Relaxed crystal structures

RbNa5P2 (Immm), relaxed in LAK:
{"group": "Immm", "cell": {"a": 4.848, "b": 8.665, "c": 11.25}, "sites": [["Rb", "2a", 0, 0, 0], ["Na", "2d", 0.5, 0, 0.5], ["Na", "8l", 0, 0.1754, 0.2979], ["P", "4j", 0.5, 0, 0.2569]]}

NaBaP (P-62m), relaxed in LAK:
{"group": "P-62m", "cell": {"a": 7.979, "c": 4.699}, "sites": [["Ba", "3g", 0.5872, 0, 0.5], ["Na", "3f", 0.2411, 0, 0], ["P", "2c", "1/3", "2/3", 0], ["P", "1b", 0, 0, 0.5]]}

NaP (P212121), relaxed in LAK:
{"group": "P2_12_12_1", "cell": {"a": 6.026, "b": 5.573, "c": 9.971}, "sites": [["Na", "4a", 0.4269, 0.9061, 0.0319], ["Na", "4a", 0.1373, 0.6338, 0.3308], ["P", "4a", 0.3061, 0.1335, 0.2842], ["P", "4a", 0.4289, 0.4012, 0.1329]]}

RbP (P212121), relaxed in LAK:
{"group": "P2_12_12_1", "cell": {"a": 6.835, "b": 6.136, "c": 11.881}, "sites": [["Rb", "4a", 0.4033, 0.9183, 0.028], ["Rb", "4a", 0.1264, 0.6492, 0.3359], ["P", "4a", 0.3399, 0.1575, 0.2762], ["P", "4a", 0.4411, 0.4192, 0.1543]]}

RbZnP (P63/mmc), relaxed in LAK:
{"group": "P6_3/mmc", "cell": {"a": 4.14, "c": 10.803}, "sites": [["Rb", "2a", 0, 0, 0], ["Zn", "2d", "1/3", "2/3", 0.75], ["P", "2c", "1/3", "2/3", 0.25]]}

RbNaZn2P2 (P-3m1), relaxed in LAK:
{"group": "P-3m1", "cell": {"a": 4.096, "c": 9.646}, "sites": [["Na", "1a", 0, 0, 0], ["Rb", "1b", 0, 0, 0.5], ["Zn", "2d", "1/3", "2/3", 0.786], ["P", "2d", "1/3", "2/3", 0.2208]]}
